Relaxed crystal structures

Ni2Si (P-62m), no spin, relaxed in r2SCAN:
{"group": "P-62m", "cell": {"a": 6.356, "c": 2.757}, "sites": [["Ni", "3f", 0.3764, 0, 0], ["Si", "1a", 0, 0, 0], ["Si", "2d", "1/3", "2/3", 0.5], ["Ni", "3g", 0.714, 0, 0.5]]}

Ni6Ge2As (P-62m), no spin, relaxed in r2SCAN:
{"group": "P-62m", "cell": {"a": 6.183, "c": 3.253}, "sites": [["Ni", "3f", 0.3929, 0, 0], ["As", "1a", 0, 0, 0], ["Ge", "2d", "1/3", "2/3", 0.5], ["Ni", "3g", 0.7355, 0, 0.5]]}

Ni6Si2As (P-62m), relaxed in r2SCAN:
{"group": "P-62m", "cell": {"a": 6.391, "c": 2.835}, "sites": [["Ni", "3f", 0.3793, 0, 0], ["As", "1a", 0, 0, 0], ["Si", "2d", "1/3", "2/3", 0.5], ["Ni", "3g", 0.7066, 0, 0.5]]}

Ni6Ge2Si (P-62m), no spin, relaxed in r2SCAN:
{"group": "P-62m", "cell": {"a": 6.167, "c": 3.154}, "sites": [["Ni", "3f", 0.3845, 0, 0], ["Si", "1a", 0, 0, 0], ["Ge", "2d", "1/3", "2/3", 0.5], ["Ni", "3g", 0.7412, 0, 0.5]]}

Ni6BeSi2 (P-62m), no spin, relaxed in r2SCAN:
{"group": "P-62m", "cell": {"a": 6.343, "c": 2.626}, "sites": [["Ni", "3f", 0.378, 0, 0], ["Be", "1a", 0, 0, 0], ["Si", "2d", "1/3", "2/3", 0.5], ["Ni", "3g", 0.7254, 0, 0.5]]}
